Relaxed structures: Fd-3m ScNi2(111) on Fm-3m Ag(111)

1 cell of ScNi2(111) on 3 of Ag(111), with [1-10] along [1-21]; the film is strained by +3.4% and +3.4% in the plane and −2.2% along its normal. The learned potential PET-MAD placed the film on the substrate, for up to three pairs of terminations. DFT then relaxed up to 6 Å on each side of the interface, with the rest of the substrate held and the rest of the film rigid, and the same atoms of each slab alone.

The interface (15 Ag, 12 Ni and 6 Sc atoms), relaxed in r2SCAN+rVV10:
33
Lattice="0 5.0002 0 -4.3303 -2.5001 0 0 0 34.56" pbc="T T F"
Ag -4.329 -0.834 6.557
Ag -2.886 1.666 6.557
Ag -1.442 4.166 6.557
Ag -2.886 -0.004 8.916
Ag -4.329 2.496 8.916
Ag -1.442 2.496 8.916
Ag -2.887 -1.667 11.266
Ag -1.443 0.833 11.266
Ag 0 3.334 11.266
Ag -2.864 1.68 13.617
Ag -0.023 1.679 13.617
Ag -1.443 4.138 13.617
Ag -2.887 -0.001 15.87
Ag -4.33 2.5 15.873
Ag -1.444 2.501 16.352
Ni -3.609 -1.269 18.096
Ni -1.423 0.003 18.096
Ni -3.618 1.261 18.094
Sc -1.438 2.495 19.247
Ni -2.886 0.001 19.953
Sc -4.327 2.497 20.372
Ni -2.161 1.26 21.843
Ni -0.008 2.503 21.847
Ni -2.16 3.746 21.846
Sc -0.003 0.004 23.306
Ni -1.447 2.501 23.761
Sc -2.89 0.004 24.136
Ni -0.727 1.251 25.702
Ni -2.891 2.499 25.702
Ni -0.729 3.745 25.7
Sc -2.885 -0.002 27.043
Ni -0.003 4.996 27.609
Sc -1.444 2.502 28.01

The strained slab of Fd-3m ScNi2(111) alone (12 Ni and 6 Sc atoms), relaxed in r2SCAN+rVV10:
18
Lattice="0 5.0002 0 -4.3303 -2.5001 0 0 0 23.04" pbc="T T F"
Ni -3.627 -1.271 6.588
Ni -1.428 -0.001 6.592
Ni -3.626 1.269 6.592
Sc -1.45 2.497 7.66
Ni -2.894 0 8.396
Sc -0.005 0 8.806
Ni -2.168 1.258 10.275
Ni -0.013 2.502 10.28
Ni -2.168 3.746 10.28
Sc -0.006 0.006 11.745
Ni -1.45 2.504 12.2
Sc -2.893 0.007 12.575
Ni -0.73 1.254 14.141
Ni -2.894 2.502 14.141
Ni -0.732 3.748 14.139
Sc -2.888 0.001 15.482
Ni -0.006 -0.001 16.048
Sc -1.447 2.505 16.449

The interface (15 Ag, 12 Ni and 6 Sc atoms), relaxed in r2SCAN+rVV10:
33
Lattice="0 5.0002 0 -4.3303 -2.5001 0 0 0 34.56" pbc="T T F"
Ag -4.329 -0.834 6.67
Ag -2.886 1.666 6.67
Ag -1.442 4.166 6.67
Ag -2.886 -0.004 9.029
Ag -4.329 2.496 9.029
Ag -1.442 2.496 9.029
Ag -2.887 -1.667 11.379
Ag -1.443 0.833 11.379
Ag 0 3.334 11.379
Ag -4.326 -0.819 13.732
Ag -2.9 1.661 13.735
Ag -1.432 4.157 13.731
Ag -4.314 -2.433 16.104
Ag -2.816 -0.051 16.109
Ag -1.496 2.462 16.104
Sc -4.323 0.842 18.274
Ni -1.447 0.835 18.324
Sc -2.881 -1.661 18.915
Ni -0.736 -0.398 20.357
Ni -2.859 0.838 20.36
Ni -0.728 2.059 20.359
Sc -2.889 3.331 21.855
Ni -4.329 0.838 22.285
Sc -1.442 0.84 22.753
Ni -3.608 -0.401 24.197
Ni -3.609 2.084 24.197
Ni -1.43 3.343 24.199
Sc -1.44 0.84 25.683
Ni -2.885 -1.659 26.078
Sc -4.328 0.84 26.818
Ni -2.146 -0.38 27.89
Ni -0.033 0.84 27.89
Ni -2.147 2.06 27.89

The strained slab of Fd-3m ScNi2(111) alone (12 Ni and 6 Sc atoms), relaxed in r2SCAN+rVV10:
18
Lattice="0 5.0002 0 -4.3303 -2.5001 0 0 0 23.04" pbc="T T F"
Sc -4.327 0.837 6.568
Ni -1.448 0.825 6.986
Sc -2.883 -1.662 7.619
Ni -2.903 0.832 8.89
Ni -0.718 2.091 8.89
Ni -0.716 4.569 8.89
Sc -2.892 3.328 10.478
Ni -0.001 3.334 10.841
Sc -1.443 0.837 11.273
Ni -3.613 -0.406 12.756
Ni -3.614 2.079 12.755
Ni -1.435 3.338 12.758
Sc -1.445 0.835 14.242
Ni -2.889 -1.664 14.636
Sc -0.002 3.335 15.376
Ni -2.151 -0.385 16.448
Ni -0.038 0.834 16.449
Ni -2.152 2.055 16.449

The interface (15 Ag, 12 Ni and 6 Sc atoms), relaxed in r2SCAN+rVV10:
33
Lattice="0 5.0002 0 -4.3303 -2.5001 0 0 0 35.84" pbc="T T F"
Ag -4.329 -0.834 6.793
Ag -2.886 1.666 6.793
Ag -1.442 4.166 6.793
Ag -2.886 -0.004 9.152
Ag -4.329 2.496 9.152
Ag -1.442 2.496 9.152
Ag -2.887 -1.667 11.502
Ag -1.443 0.833 11.502
Ag 0 3.334 11.502
Ag -0.076 1.62 13.835
Ag -1.36 4.122 13.838
Ag -2.882 1.759 13.873
Ag -2.886 -0.046 15.853
Ag -4.312 2.481 17.02
Ag -1.43 2.477 17.105
Sc -2.865 -0.018 18.404
Ni -0.71 1.232 19.536
Ni -2.871 2.478 19.537
Ni -0.711 3.721 19.543
Sc -2.881 -0.027 21.174
Ni -4.32 2.481 21.435
Sc -1.435 2.477 21.876
Ni -3.605 -1.281 23.392
Ni -1.427 -0.024 23.39
Ni -3.607 1.234 23.391
Sc -1.439 2.473 24.878
Ni -2.881 -0.026 25.303
Sc -4.325 2.473 25.729
Ni -4.326 -0.031 27.201
Ni -2.165 1.23 27.202
Ni -2.155 3.729 27.204
Sc -4.325 2.471 28.64
Ni -1.432 2.477 29.043

The strained slab of Fd-3m ScNi2(111) alone (12 Ni and 6 Sc atoms), relaxed in r2SCAN+rVV10:
18
Lattice="0 5.0002 0 -4.3303 -2.5001 0 0 0 24" pbc="T T F"
Sc -2.876 -0.024 6.644
Ni -0.724 1.246 7.888
Ni -2.856 2.474 7.888
Ni -0.725 3.707 7.895
Sc -2.877 -0.02 9.427
Ni -4.319 2.484 9.768
Sc -1.431 2.484 10.236
Ni -3.602 -1.274 11.714
Ni -1.426 -0.018 11.713
Ni -3.603 1.238 11.713
Sc -1.436 2.48 13.203
Ni -2.879 -0.019 13.628
Sc -4.323 2.48 14.053
Ni -4.324 -0.024 15.526
Ni -2.163 1.237 15.526
Ni -2.152 3.736 15.529
Sc -4.322 2.478 16.965
Ni -1.429 2.484 17.368
